Relaxed point defects in SbAsSe3 (Pnma)

Each is one defect in a periodic cell, named by the atoms that it adds and removes. Nearby atoms may have rearranged, and its site needn't be the most stable one. Unless it was free, the lattice is the bulk crystal's, which may come from another functional.

One Se vacancy (As12Sb12Se35, charge +2), loosely relaxed in r2SCAN+rVV10:
59
Lattice="9.6271 0 0 0 11.6163 0 0 0 13.8607" pbc="T T T"
Se 8.307 6.753 0.292
Se 8.094 2.918 0.389
Se 8.081 10.607 0.434
As 3.3 3.13 0.817
As 3.489 6.766 0.83
As 3.292 10.403 0.76
Se 4.873 4.918 1.686
Se 4.866 8.679 1.669
Sb 0.246 0.963 1.867
Sb 0.255 4.873 1.998
Sb 0.236 8.706 2.029
Se 1.965 2.902 2.925
Se 1.936 10.667 2.921
Se 1.941 6.783 2.955
Se 6.673 2.896 3.993
Se 6.74 6.791 4.005
Se 6.68 10.679 3.994
Sb 5.032 0.967 5.064
Sb 5.06 4.829 5.055
Sb 5.067 8.729 5.057
Se 9.619 4.859 5.224
Se 9.624 8.779 5.234
Se 0.013 1.011 5.251
As 8.2 2.881 6.14
As 8.168 6.761 6.102
As 8.198 10.643 6.147
Se 3.188 2.929 6.528
Se 3.195 10.622 6.539
Se 3.157 6.775 6.573
Se 6.37 0.976 7.298
Se 6.399 4.865 7.299
Se 6.405 8.705 7.306
As 1.374 0.984 7.686
As 1.416 4.849 7.706
As 1.407 8.741 7.719
Se 9.554 2.828 8.58
Se 9.584 6.74 8.58
Se 9.563 10.65 8.583
Sb 4.514 2.903 8.798
Sb 4.533 6.783 8.794
Sb 4.52 10.66 8.802
Se 2.865 0.96 9.839
Se 2.852 4.825 9.831
Se 2.855 8.719 9.839
Se 7.687 4.816 10.884
Se 7.689 8.718 10.899
Se 7.632 0.958 11.102
Sb 9.291 6.77 11.638
Sb 9.441 2.859 12.023
Se 4.837 2.946 12.104
Sb 9.436 10.673 12.071
Se 4.83 6.741 12.212
Se 4.836 10.559 12.151
As 6.293 4.861 13.031
As 6.165 1.028 13.051
As 6.286 8.711 13.059
Se 1.577 0.973 13.437
Se 1.783 4.685 13.582
Se 1.721 8.83 13.594

One Se vacancy (As12Sb12Se35), loosely relaxed in r2SCAN+rVV10:
59
Lattice="9.6271 0 0 0 11.6163 0 0 0 13.8607" pbc="T T T"
Se 8.051 2.822 0.378
Se 8.099 6.76 0.421
Se 8.032 10.705 0.399
As 3.397 6.72 0.725
As 3.191 2.609 0.89
As 3.401 10.674 0.865
Sb 0.735 1.02 1.633
Se 4.838 4.94 1.58
Se 4.815 8.755 1.599
Se 4.821 0.952 1.729
Sb 0.166 4.863 1.838
Sb 0.202 8.745 1.817
Se 1.896 6.782 2.826
Se 1.992 10.648 2.947
Se 1.94 2.932 3.01
Se 6.749 2.914 4.012
Se 6.79 6.807 4.006
Se 6.753 10.671 4.032
Sb 5.141 4.847 5.012
Sb 5.129 8.724 5.048
Sb 5.091 0.973 5.085
Se 0.009 1.008 5.286
Se 0.028 4.892 5.279
Se 0.033 8.78 5.274
As 8.214 2.888 6.197
As 8.213 6.769 6.183
As 8.219 10.627 6.204
Se 3.19 6.773 6.549
Se 3.24 10.637 6.533
Se 3.24 2.923 6.551
Se 6.418 0.986 7.346
Se 6.425 4.871 7.297
Se 6.423 8.707 7.324
As 1.411 1 7.628
As 1.417 4.884 7.663
As 1.418 8.725 7.668
Se 9.612 2.839 8.571
Se 9.62 6.746 8.589
Se -0.001 10.628 8.584
Sb 4.5 6.779 8.828
Sb 4.522 10.66 8.831
Sb 4.521 2.914 8.86
Se 2.868 8.705 9.849
Se 2.899 0.966 9.851
Se 2.857 4.836 9.857
Se 7.558 0.947 10.884
Se 7.798 4.814 10.952
Se 7.825 8.734 10.963
Sb 9.251 2.878 11.914
Sb 9.278 10.686 11.943
Sb 9.52 6.752 12.053
Se 4.755 2.887 12.193
Se 4.88 6.738 12.161
Se 4.787 10.585 12.173
As 6.181 0.994 13.012
As 6.242 8.788 13.102
As 6.181 4.799 13.162
Se 1.54 8.788 13.42
Se 1.536 4.767 13.464

One Se vacancy (As12Sb12Se35, charge -2), loosely relaxed in r2SCAN+rVV10:
59
Lattice="9.6271 0 0 0 11.6163 0 0 0 13.8607" pbc="T T T"
Se 8.239 3.005 0.432
Se 8.085 6.802 0.377
Se 8.186 10.65 0.394
As 3.633 10.768 0.442
As 5.297 1.253 0.844
As 3.502 2.974 0.814
As 3.457 6.862 0.826
Se 4.95 8.884 1.549
Se 4.925 4.926 1.711
Sb 0.35 0.977 1.82
Sb 0.3 4.841 1.839
Sb 0.395 8.852 1.789
Se 2.092 10.77 2.781
Se 2.094 6.874 2.919
Se 1.905 2.944 2.987
Se 6.699 2.855 3.99
Se 6.698 6.776 3.991
Se 6.68 10.657 3.994
Sb 5.054 4.81 4.905
Sb 5.013 8.69 4.994
Sb 5.021 0.915 5.083
Se 9.57 8.721 5.207
Se 9.613 0.967 5.258
Se 9.589 4.885 5.258
As 8.165 10.568 6.146
As 8.161 2.84 6.163
As 8.14 6.74 6.176
Se 3.198 2.855 6.535
Se 3.199 6.743 6.48
Se 3.171 10.617 6.558
Se 6.366 0.942 7.322
Se 6.331 4.805 7.261
Se 6.339 8.702 7.275
As 1.36 0.939 7.628
As 1.327 4.83 7.627
As 1.367 8.689 7.61
Se 9.555 2.863 8.547
Se 9.564 10.556 8.534
Se 9.556 6.687 8.555
Sb 4.498 2.875 8.799
Sb 4.497 6.721 8.775
Sb 4.422 10.581 8.963
Se 2.82 0.934 9.85
Se 2.856 4.795 9.822
Se 2.77 8.621 9.797
Se 7.783 8.734 10.882
Se 7.802 1.012 11.043
Se 7.69 4.798 10.987
Sb 9.399 2.899 11.921
Sb 9.362 10.75 11.926
Se 4.912 10.514 12.03
Se 4.868 6.672 12.135
Sb 9.526 6.807 12.073
Se 4.988 2.493 12.63
As 6.226 8.691 12.894
As 6.379 4.865 13.163
Se 1.656 1.061 13.413
Se 1.699 8.711 13.39
Se 1.645 4.99 13.456

One Se vacancy (As12Sb12Se35, charge -1, atomic moments summing to 0.5 μB), loosely relaxed in r2SCAN+rVV10:
59
Lattice="9.6271 0 0 0 11.6163 0 0 0 13.8607" pbc="T T T"
Se 8.065 2.812 0.396
Se 8.066 6.764 0.392
Se 7.978 10.66 0.405
As 3.438 6.713 0.723
As 3.127 2.544 0.849
As 3.451 10.614 0.887
Sb 0.727 0.994 1.409
Se 4.859 5 1.606
Se 4.845 8.748 1.637
Se 4.801 0.932 1.732
Sb 0.221 4.851 1.84
Sb 0.215 8.722 1.821
Se 1.886 6.794 2.85
Se 1.938 10.679 2.901
Se 1.875 2.913 2.991
Se 6.741 2.922 4.012
Se 6.797 6.813 4.02
Se 6.758 10.668 4.048
Sb 5.132 4.854 5.011
Sb 5.13 8.726 5.045
Sb 5.1 0.979 5.067
Se 0.001 1 5.274
Se 0.023 4.898 5.279
Se 0.038 8.793 5.288
As 8.223 2.885 6.209
As 8.215 6.768 6.193
As 8.231 10.635 6.232
Se 3.242 10.638 6.539
Se 3.246 2.929 6.55
Se 3.203 6.768 6.572
Se 6.418 0.992 7.344
Se 6.428 4.869 7.299
Se 6.413 8.705 7.34
As 1.411 0.993 7.624
As 1.434 4.891 7.66
As 1.426 8.739 7.671
Se 9.613 2.834 8.564
Se 0.006 6.75 8.595
Se 0.011 10.629 8.606
Sb 4.537 10.655 8.842
Sb 4.517 2.913 8.874
Sb 4.526 6.78 8.855
Se 2.886 0.963 9.838
Se 2.855 4.83 9.851
Se 2.887 8.705 9.859
Se 7.603 0.956 10.906
Se 7.742 4.821 10.943
Se 7.78 8.721 10.95
Sb 9.25 2.868 11.94
Sb 9.392 6.791 11.976
Se 4.798 10.6 12.147
Se 4.711 2.841 12.193
Se 4.826 6.665 12.194
Sb 9.482 10.878 12.155
As 6.168 0.984 12.986
As 6.331 8.807 13.027
As 6.145 4.798 13.161
Se 1.517 8.817 13.411
Se 1.547 4.75 13.462

One Se vacancy (As12Sb12Se35, charge +1, atomic moments summing to 0.5 μB), loosely relaxed in r2SCAN+rVV10:
59
Lattice="9.6271 0 0 0 11.6163 0 0 0 13.8607" pbc="T T T"
Se 8.149 6.826 0.323
Se 8.106 2.912 0.406
Se 8.075 10.611 0.433
As 3.353 10.409 0.711
As 3.458 6.71 0.799
As 3.523 2.947 0.896
Se 4.853 8.646 1.646
Se 4.885 4.869 1.678
Sb 0.322 0.969 1.885
Sb 0.292 4.847 1.854
Sb 0.304 8.731 2.033
Se 1.999 2.923 2.89
Se 1.972 6.765 2.928
Se 1.97 10.669 2.945
Se 6.671 2.905 3.988
Se 6.734 6.797 4.011
Se 6.667 10.68 3.982
Sb 5.013 0.978 5.039
Sb 5.061 4.84 5.035
Sb 5.063 8.728 5.04
Se 9.622 1.024 5.245
Se 9.606 4.87 5.248
Se 9.613 8.777 5.246
As 8.185 2.885 6.149
As 8.166 6.75 6.142
As 8.18 10.649 6.151
Se 3.184 2.926 6.526
Se 3.188 10.631 6.54
Se 3.145 6.781 6.561
Se 6.346 0.975 7.28
Se 6.384 4.869 7.296
Se 6.383 8.719 7.308
As 1.361 0.997 7.669
As 1.385 4.871 7.677
As 1.386 8.745 7.693
Se 9.543 2.836 8.573
Se 9.58 6.741 8.583
Se 9.547 10.647 8.571
Sb 4.483 2.909 8.817
Sb 4.498 6.785 8.8
Sb 4.503 10.669 8.813
Se 2.835 0.967 9.836
Se 2.834 4.828 9.838
Se 2.841 8.727 9.837
Se 7.753 4.819 10.923
Se 7.709 8.708 10.932
Se 7.635 0.952 11.116
Sb 9.337 6.736 11.812
Se 4.807 2.935 12.132
Sb 9.493 2.889 12.07
Sb 9.416 10.678 12.068
Se 4.85 6.72 12.193
Se 4.802 10.599 12.173
As 6.137 1.014 13.046
As 6.28 4.839 13.038
As 6.338 8.668 13.064
Se 1.613 0.977 13.452
Se 1.645 4.812 13.452
Se 1.752 8.849 13.58

One Se vacancy (As12Sb12Se35, charge +2), relaxed in HSE06:
59
Lattice="9.6271 0 0 0 11.6163 0 0 0 13.8607" pbc="T T T"
Se 8.378 6.765 0.29
Se 8.125 2.912 0.394
Se 8.092 10.619 0.428
As 3.29 10.376 0.837
As 3.299 3.173 0.872
As 3.477 6.779 0.859
Se 4.824 4.935 1.722
Se 4.828 8.654 1.709
Sb 0.235 0.973 1.841
Sb 0.235 4.896 1.951
Sb 0.226 8.689 2.01
Se 1.934 2.909 2.887
Se 1.904 6.785 2.927
Se 1.92 10.661 2.889
Se 6.651 2.899 4.038
Se 6.712 6.786 4.045
Se 6.657 10.671 4.039
Sb 5.051 0.972 5.098
Sb 5.058 4.823 5.092
Sb 5.068 8.724 5.092
Se 9.584 1.01 5.244
Se 9.567 4.857 5.223
Se 9.573 8.774 5.225
As 8.189 2.886 6.138
As 8.148 6.747 6.094
As 8.183 10.626 6.133
Se 3.193 2.925 6.513
Se 3.195 10.611 6.528
Se 3.163 6.766 6.568
Se 6.352 0.974 7.308
Se 6.386 4.872 7.298
Se 6.385 8.704 7.307
As 1.366 0.985 7.674
As 1.417 4.866 7.705
As 1.41 8.748 7.712
Se 9.587 2.828 8.559
Se 9.61 6.739 8.57
Se 9.597 10.644 8.564
Sb 4.49 2.907 8.749
Sb 4.499 6.784 8.767
Sb 4.497 10.655 8.757
Se 2.87 0.964 9.774
Se 2.849 4.825 9.785
Se 2.85 8.718 9.789
Se 7.73 4.826 10.933
Se 7.73 8.707 10.947
Se 7.707 0.961 11.127
Sb 9.329 6.768 11.668
Sb 9.48 2.846 12.081
Se 4.9 2.953 12.076
Se 4.904 10.563 12.116
Sb 9.467 10.693 12.126
Se 4.866 6.739 12.209
As 6.199 1.003 13.011
As 6.3 4.839 12.976
As 6.31 8.717 13.004
Se 1.558 0.972 13.45
Se 1.757 4.687 13.608
Se 1.708 8.849 13.64

One Se vacancy (As12Sb12Se35, charge +1, atomic moments summing to 0.5 μB), relaxed in HSE06:
59
Lattice="9.6271 0 0 0 11.6163 0 0 0 13.8607" pbc="T T T"
Se 8.2 6.878 0.303
Se 8.157 2.893 0.415
Se 8.072 10.614 0.402
As 3.388 10.359 0.787
As 3.466 6.723 0.862
As 3.513 2.989 0.98
Se 4.833 4.874 1.743
Se 4.844 8.592 1.695
Sb 0.292 0.962 1.844
Sb 0.197 4.867 1.771
Sb 0.323 8.726 2.017
Se 1.927 2.953 2.828
Se 1.934 6.755 2.877
Se 1.965 10.667 2.911
Se 6.659 2.904 4.043
Se 6.644 10.673 4.042
Se 6.711 6.791 4.062
Sb 5.045 0.983 5.103
Sb 5.082 4.827 5.072
Sb 5.072 8.726 5.086
Se 9.566 8.771 5.248
Se 9.567 1.02 5.262
Se 9.557 4.873 5.262
As 8.185 2.885 6.19
As 8.145 6.738 6.153
As 8.177 10.633 6.162
Se 3.178 2.923 6.524
Se 3.196 10.621 6.544
Se 3.14 6.768 6.565
Se 6.352 0.976 7.311
Se 6.38 4.874 7.307
Se 6.364 8.722 7.32
As 1.365 1.009 7.654
As 1.391 4.893 7.656
As 1.391 8.746 7.682
Se 9.575 2.835 8.545
Se 9.583 10.643 8.545
Se 9.616 6.746 8.569
Sb 4.449 2.921 8.783
Sb 4.469 6.789 8.781
Sb 4.485 10.668 8.782
Se 2.836 0.974 9.785
Se 2.828 4.834 9.792
Se 2.841 8.726 9.787
Se 7.696 8.707 10.949
Se 7.813 4.829 10.966
Se 7.688 0.955 11.115
Sb 9.356 6.759 11.833
Se 4.895 2.942 12.062
Sb 9.37 10.704 12.057
Sb 0.007 2.889 12.188
Se 4.887 6.697 12.168
Se 4.829 10.599 12.157
As 6.301 4.818 12.937
As 6.171 0.967 12.973
As 6.335 8.662 12.993
Se 1.589 4.838 13.433
Se 1.588 0.95 13.457
Se 1.761 8.876 13.633

One Se vacancy (As12Sb12Se35), relaxed in HSE06:
59
Lattice="9.6271 0 0 0 11.6163 0 0 0 13.8607" pbc="T T T"
Se 8.058 6.701 0.318
Se 7.893 2.978 0.392
As 3.515 10.28 0.448
As 3.904 2.987 0.538
Se 8.241 10.562 0.488
As 3.471 6.68 0.859
Se 5.092 4.905 1.579
Se 4.855 8.601 1.647
Sb 0.261 8.926 1.845
Sb 0.512 1.046 1.934
Sb 0.625 4.792 2.083
Se 2.169 2.861 2.963
Se 2.184 6.674 2.977
Se 1.814 10.686 2.994
Se 6.627 10.672 4.025
Se 6.649 2.91 4.069
Se 6.65 6.774 4.087
Sb 5.048 0.966 5.069
Sb 5.011 4.832 5.066
Sb 5.034 8.734 5.069
Se 9.488 8.713 5.245
Se 9.523 1.023 5.293
Se 9.532 4.911 5.319
As 8.128 2.83 6.219
As 8.12 6.789 6.183
As 8.131 10.597 6.197
Se 3.118 2.879 6.52
Se 3.15 6.758 6.512
Se 3.169 10.641 6.553
Se 6.33 0.969 7.3
Se 6.25 4.835 7.337
Se 6.323 8.749 7.311
As 1.329 4.887 7.621
As 1.32 0.991 7.658
As 1.351 8.725 7.661
Se 9.532 10.571 8.528
Se 9.562 2.857 8.564
Se 9.6 6.756 8.572
Sb 4.405 2.911 8.739
Sb 4.448 6.759 8.748
Sb 4.37 10.645 8.835
Se 2.764 0.951 9.8
Se 2.84 4.839 9.789
Se 2.76 8.698 9.772
Se 7.851 4.832 10.93
Se 7.782 8.719 10.987
Se 7.776 0.847 11.147
Sb 9.454 6.63 11.995
Sb 9.446 10.695 12.031
Sb 9.346 2.743 12.056
Se 4.811 3.085 12.122
Se 4.893 6.813 12.108
Se 4.787 10.463 12.262
As 6.396 5.101 13.041
As 6.338 8.637 12.965
Se 1.618 0.981 13.449
Se 1.558 4.842 13.507
As 5.988 1.594 13.562
Se 1.775 8.721 13.551

One Se vacancy (As12Sb12Se35, charge -1, atomic moments summing to 0.5 μB), relaxed in HSE06:
59
Lattice="9.6271 0 0 0 11.6163 0 0 0 13.8607" pbc="T T T"
Se 7.918 2.99 0.35
Se 8.048 6.678 0.352
Se 8.211 10.623 0.462
As 3.944 2.993 0.628
As 3.707 10.513 0.581
As 3.472 6.734 0.88
Se 5.085 4.96 1.607
Se 4.859 8.653 1.664
Sb 0.201 8.909 1.767
Sb 0.53 1.036 1.879
Sb 0.599 4.78 2.1
Se 1.821 10.648 2.926
Se 2.128 2.86 3.019
Se 2.16 6.698 2.966
Se 6.636 10.655 4.033
Se 6.645 2.882 4.053
Se 6.676 6.765 4.083
Sb 5.032 4.813 5.012
Sb 5.051 8.713 5.036
Sb 5.036 0.951 5.073
Se 9.515 0.989 5.288
Se 9.527 4.914 5.325
Se 9.486 8.705 5.256
As 8.127 2.801 6.241
As 8.12 6.775 6.222
As 8.139 10.576 6.209
Se 3.126 2.867 6.519
Se 3.126 6.734 6.516
Se 3.161 10.625 6.558
Se 6.329 0.964 7.304
Se 6.252 4.815 7.313
Se 6.308 8.729 7.309
As 1.315 0.965 7.639
As 1.321 4.898 7.593
As 1.335 8.701 7.635
Se 9.548 2.834 8.542
Se 9.538 10.557 8.533
Se 9.589 6.74 8.573
Sb 4.408 2.904 8.745
Sb 4.435 6.743 8.761
Sb 4.352 10.622 8.858
Se 2.754 0.943 9.793
Se 2.826 4.821 9.784
Se 2.744 8.673 9.77
Se 7.817 4.814 10.917
Se 7.834 8.737 11
Se 7.722 0.856 11.143
Sb 9.262 2.806 11.954
Se 4.921 6.825 12.047
Sb 9.447 10.715 12.023
Se 4.751 3.059 12.187
Sb 0.049 6.727 12.237
Se 4.805 10.465 12.227
As 6.442 5.099 12.95
As 6.328 8.676 12.903
Se 1.666 0.973 13.44
Se 1.564 4.791 13.545
Se 1.638 8.677 13.495
As 5.966 1.586 13.611

One Se vacancy (As12Sb12Se35, charge -2), relaxed in HSE06:
59
Lattice="9.6271 0 0 0 11.6163 0 0 0 13.8607" pbc="T T T"
Se 8.013 6.747 0.31
Se 8.231 3.034 0.439
Se 8.184 10.596 0.409
As 3.751 10.71 0.387
As 3.56 2.921 0.708
As 5.296 1.175 0.873
As 3.478 6.833 0.907
Se 4.96 8.855 1.563
Se 4.91 4.915 1.702
Sb 0.347 0.968 1.814
Sb 0.316 4.761 1.809
Sb 0.41 8.837 1.84
Se 2.126 6.891 2.926
Se 1.912 10.713 2.875
Se 1.797 2.93 2.978
Se 6.711 2.892 4.033
Se 6.685 6.77 4.037
Se 6.689 10.667 4.024
Sb 5.054 4.828 4.942
Sb 5.038 8.698 4.986
Sb 5.097 0.948 5.07
Se 9.501 8.696 5.234
Se 9.562 1.006 5.29
Se 9.556 4.921 5.291
As 8.152 2.839 6.196
As 8.134 6.754 6.199
As 8.146 10.56 6.177
Se 3.172 2.85 6.516
Se 3.213 6.764 6.467
Se 3.163 10.642 6.523
Se 6.371 0.96 7.299
Se 6.279 4.816 7.274
Se 6.319 8.752 7.251
As 1.355 0.973 7.607
As 1.33 4.86 7.577
As 1.371 8.702 7.623
Se 9.602 2.889 8.528
Se 9.609 6.713 8.543
Se 9.588 10.551 8.522
Sb 4.446 2.889 8.748
Sb 4.491 6.727 8.735
Sb 4.372 10.62 8.831
Se 2.779 8.652 9.739
Se 2.81 0.946 9.796
Se 2.887 4.819 9.768
Se 7.802 8.774 10.918
Se 7.735 4.773 10.99
Se 7.805 1.02 11.063
Sb 9.39 2.885 11.958
Sb 9.336 10.75 11.977
Se 4.94 6.723 12.086
Se 4.872 10.466 12.055
Sb 9.619 6.835 12.178
Se 5.047 2.369 12.689
As 6.281 8.675 12.868
As 6.452 4.979 13.081
Se 1.637 1.038 13.448
Se 1.648 8.695 13.427
Se 1.641 4.984 13.47

Sb in place of one As atom (As11Sb13Se36), relaxed in r2SCAN+rVV10:
60
Lattice="9.6271 0 0 0 11.6163 0 0 0 13.8607" pbc="T T T"
Se 8.035 2.889 0.382
Se 8.049 6.765 0.413
Se 8.034 10.646 0.386
As 3.401 2.89 0.766
As 3.398 6.762 0.773
As 3.399 10.636 0.765
Se 4.84 1.007 1.656
Se 4.822 4.883 1.679
Se 4.82 8.75 1.677
Sb 0.272 0.966 1.871
Sb 0.269 4.839 1.894
Sb 0.266 8.718 1.891
Se 1.945 2.909 2.899
Se 1.926 6.793 2.91
Se 1.943 10.669 2.901
Se 6.726 2.919 4.011
Se 6.777 6.783 3.986
Se 6.73 10.642 4.01
Sb 5.082 4.851 5.014
Sb 5.082 8.686 5.009
Sb 5.075 0.954 5.059
Se 9.571 1.008 5.188
Se 0.024 4.874 5.246
Se 0.025 8.75 5.255
As 8.178 2.914 6.141
As 8.206 6.748 6.128
As 8.174 10.574 6.155
Se 3.286 2.937 6.539
Se 3.224 6.771 6.537
Se 3.279 10.603 6.537
Se 6.415 0.969 7.318
Se 6.415 4.86 7.278
Se 6.422 8.695 7.272
Sb 1.41 0.981 7.634
As 1.377 4.875 7.7
As 1.38 8.685 7.701
Se 9.525 2.995 8.632
Se 9.592 6.731 8.601
Se 9.525 10.476 8.62
Sb 4.59 2.92 8.834
Sb 4.512 6.781 8.816
Sb 4.583 10.629 8.834
Se 2.883 4.822 9.838
Se 2.875 8.703 9.845
Se 3.005 0.953 9.916
Se 7.698 0.954 10.952
Se 7.676 4.843 10.982
Se 7.676 8.684 10.982
Sb 9.351 2.912 11.967
Sb 9.36 6.778 12.004
Sb 9.349 10.641 11.971
Se 4.807 2.882 12.199
Se 4.788 6.738 12.207
Se 4.804 10.589 12.2
As 6.222 0.984 13.101
As 6.221 4.86 13.108
As 6.222 8.719 13.111
Se 1.6 0.98 13.462
Se 1.593 4.847 13.484
Se 1.592 8.725 13.483

Sb in place of one As atom (As11Sb13Se36, charge +2), relaxed in r2SCAN+rVV10:
60
Lattice="9.6271 0 0 0 11.6163 0 0 0 13.8607" pbc="T T T"
Se 8.06 2.895 0.385
Se 8.044 6.763 0.365
Se 8.053 10.63 0.404
As 3.431 2.886 0.804
As 3.42 6.766 0.793
As 3.432 10.651 0.804
Se 4.858 1.005 1.688
Se 4.868 4.868 1.678
Se 4.869 8.745 1.672
Sb 0.279 0.957 1.899
Sb 0.272 4.83 1.879
Sb 0.277 8.706 1.881
Se 1.955 2.908 2.913
Se 1.974 6.78 2.891
Se 1.963 10.638 2.912
Se 6.772 2.91 4.012
Se 6.749 6.777 3.993
Se 6.765 10.653 4.016
Sb 5.098 0.966 5.027
Sb 5.101 4.834 4.986
Sb 5.097 8.699 4.976
Se 9.567 0.98 5.236
Se 0.015 4.91 5.255
Se 9.612 8.718 5.253
As 8.204 6.747 6.138
As 8.157 2.933 6.182
As 8.146 10.56 6.191
Se 3.214 2.897 6.538
Se 3.2 6.767 6.519
Se 3.216 10.676 6.531
Se 6.412 0.988 7.31
Se 6.4 4.833 7.278
Se 6.373 8.722 7.281
Sb 1.39 0.979 7.623
As 1.399 4.904 7.681
As 1.386 8.68 7.689
Se 9.524 2.975 8.621
Se 9.59 6.747 8.593
Se 9.536 10.505 8.64
Sb 4.566 2.938 8.823
Sb 4.492 6.779 8.823
Sb 4.574 10.635 8.807
Se 2.866 4.852 9.841
Se 2.871 8.714 9.83
Se 2.93 0.988 9.87
Se 7.711 0.967 10.971
Se 7.723 4.831 10.969
Se 7.725 8.732 10.965
Sb 9.392 2.909 11.995
Sb 9.424 6.781 12.001
Sb 9.39 10.66 12.007
Se 4.799 2.85 12.181
Se 4.799 6.743 12.163
Se 4.795 10.616 12.178
As 6.234 0.976 13.069
As 6.226 4.861 13.057
As 6.216 8.715 13.054
Se 1.619 0.967 13.516
Se 1.611 4.851 13.485
Se 1.617 8.708 13.485

Sb in place of one As atom (As11Sb13Se36), relaxed in HSE06:
60
Lattice="9.6271 0 0 0 11.6163 0 0 0 13.8607" pbc="T T T"
Se 8.04 2.884 0.384
Se 8.059 6.763 0.414
Se 8.042 10.645 0.385
As 3.39 2.89 0.764
As 3.388 6.758 0.77
As 3.389 10.629 0.762
Se 4.8 1.007 1.639
Se 4.78 4.882 1.668
Se 4.778 8.747 1.666
Sb 0.294 0.968 1.839
Sb 0.292 4.84 1.859
Sb 0.289 8.715 1.857
Se 1.93 2.908 2.857
Se 1.91 6.788 2.871
Se 1.926 10.668 2.859
Se 6.722 2.916 4.05
Se 6.763 6.78 4.029
Se 6.727 10.643 4.052
Sb 5.107 4.852 5.045
Sb 5.108 8.689 5.037
Sb 5.106 0.956 5.09
Se 9.527 1.012 5.199
Se 9.604 4.874 5.26
Se 9.607 8.743 5.269
As 8.171 2.915 6.149
As 8.192 6.743 6.132
As 8.165 10.559 6.171
Se 3.291 2.933 6.539
Se 3.248 6.769 6.534
Se 3.287 10.601 6.535
Se 6.407 0.973 7.321
Se 6.416 4.862 7.273
Se 6.421 8.708 7.265
Sb 1.409 0.987 7.61
As 1.384 4.879 7.695
As 1.382 8.686 7.695
Se 9.563 3.019 8.616
Se 0.005 6.732 8.59
Se 9.557 10.456 8.609
Sb 4.558 2.915 8.805
Sb 4.489 6.773 8.791
Sb 4.545 10.633 8.805
Se 2.893 4.826 9.796
Se 2.884 8.697 9.8
Se 3.03 0.958 9.891
Se 7.711 0.958 10.99
Se 7.694 4.839 11.021
Se 7.694 8.69 11.023
Sb 9.328 2.907 12.003
Sb 9.338 6.777 12.035
Sb 9.327 10.645 12.004
Se 4.849 2.885 12.21
Se 4.834 6.737 12.224
Se 4.845 10.591 12.212
As 6.234 0.989 13.106
As 6.233 4.858 13.113
As 6.231 8.725 13.115
Se 1.595 0.982 13.467
Se 1.585 4.849 13.482
Se 1.584 8.727 13.483

Sb in place of one As atom (As11Sb13Se36, charge +2), loosely relaxed in HSE06:
60
Lattice="9.6271 0 0 0 11.6163 0 0 0 13.8607" pbc="T T T"
Se 8.078 2.888 0.398
Se 8.049 6.756 0.359
Se 8.074 10.629 0.413
As 3.42 2.886 0.806
As 3.407 6.76 0.805
As 3.42 10.642 0.809
Se 4.818 1 1.678
Se 4.836 4.86 1.671
Se 4.838 8.745 1.662
Sb 0.297 4.831 1.839
Sb 0.305 8.713 1.84
Sb 0.299 0.963 1.86
Se 1.944 2.916 2.865
Se 1.96 6.784 2.853
Se 1.947 10.64 2.867
Se 6.716 6.781 4.048
Se 6.803 2.908 4.057
Se 6.782 10.663 4.056
Sb 5.149 0.974 5.016
Sb 5.128 4.826 4.993
Sb 5.113 8.705 4.967
Se 9.579 0.973 5.282
Se 9.579 4.931 5.277
Se 9.546 8.699 5.273
As 8.142 2.947 6.217
As 8.194 6.756 6.167
As 8.117 10.536 6.219
Se 3.245 6.754 6.526
Se 3.172 2.861 6.554
Se 3.168 10.73 6.556
Se 6.391 0.998 7.296
Se 6.382 4.789 7.268
Se 6.333 8.776 7.26
Sb 1.394 0.979 7.577
As 1.407 4.915 7.67
As 1.385 8.673 7.687
Se 9.583 2.964 8.618
Se 0.003 6.753 8.594
Se 9.592 10.519 8.631
Sb 4.519 2.921 8.81
Sb 4.478 6.775 8.821
Sb 4.52 10.657 8.805
Se 2.872 0.989 9.811
Se 2.876 4.86 9.795
Se 2.883 8.706 9.783
Se 7.744 0.957 11.012
Se 7.755 4.818 11.007
Se 7.759 8.725 11.002
Sb 9.377 2.901 12.037
Sb 9.409 6.772 12.033
Sb 9.375 10.651 12.048
Se 4.845 2.841 12.173
Se 4.849 6.745 12.164
Se 4.838 10.624 12.17
As 6.237 8.723 13.04
As 6.252 0.977 13.053
As 6.245 4.869 13.05
Se 1.611 0.969 13.517
Se 1.603 4.855 13.481
Se 1.612 8.701 13.48

Se in place of one As atom (As11Sb12Se37, charge -1), loosely relaxed in r2SCAN+rVV10:
60
Lattice="9.6271 0 0 0 11.6163 0 0 0 13.8607" pbc="T T T"
Se 8.04 2.924 0.355
Se 8.047 6.788 0.387
Se 8.028 10.681 0.388
As 3.397 10.665 0.741
As 3.396 2.945 0.76
As 3.392 6.78 0.757
Se 4.838 1.028 1.634
Se 4.829 8.791 1.649
Se 4.796 4.924 1.703
Sb 0.254 1.01 1.883
Sb 0.249 4.87 1.901
Sb 0.259 8.752 1.903
Se 1.93 2.935 2.896
Se 1.914 6.827 2.901
Se 1.943 10.699 2.883
Se 6.793 2.878 4.007
Se 6.796 6.704 3.97
Se 6.797 10.649 4.018
Sb 5.077 4.789 4.989
Sb 5.139 0.978 5.059
Sb 5.03 8.7 5.109
Se 0.038 8.717 5.186
Se 0.067 4.821 5.251
Se 0.113 0.934 5.414
As 8.182 6.762 6.049
As 8.236 10.581 6.081
As 8.248 3.002 6.251
Se 3.456 10.516 6.443
Se 3.194 2.841 6.507
Se 3.312 6.713 6.479
Se 6.418 4.813 7.235
Se 6.45 0.966 7.333
Se 6.492 8.603 7.283
Se 1.29 0.666 7.728
As 1.295 4.842 7.744
As 1.493 8.604 7.688
Se 9.349 3.308 8.629
Se 0.007 6.854 8.601
Se 0.045 10.469 8.623
Sb 4.678 10.573 8.749
Sb 4.481 2.82 8.759
Sb 4.579 6.657 8.771
Se 2.942 0.824 9.791
Se 2.878 4.777 9.841
Se 2.957 8.633 9.78
Se 7.707 0.992 10.925
Se 7.623 4.896 10.986
Se 7.707 8.738 10.959
Sb 9.322 2.964 11.897
Sb 9.366 6.833 11.971
Sb 9.366 10.696 11.989
Se 4.789 2.903 12.193
Se 4.781 6.777 12.199
Se 4.794 10.624 12.176
As 6.205 1.033 13.1
As 6.22 4.918 13.101
As 6.2 8.776 13.114
Se 1.573 1.023 13.47
Se 1.593 4.875 13.492
Se 1.574 8.752 13.463
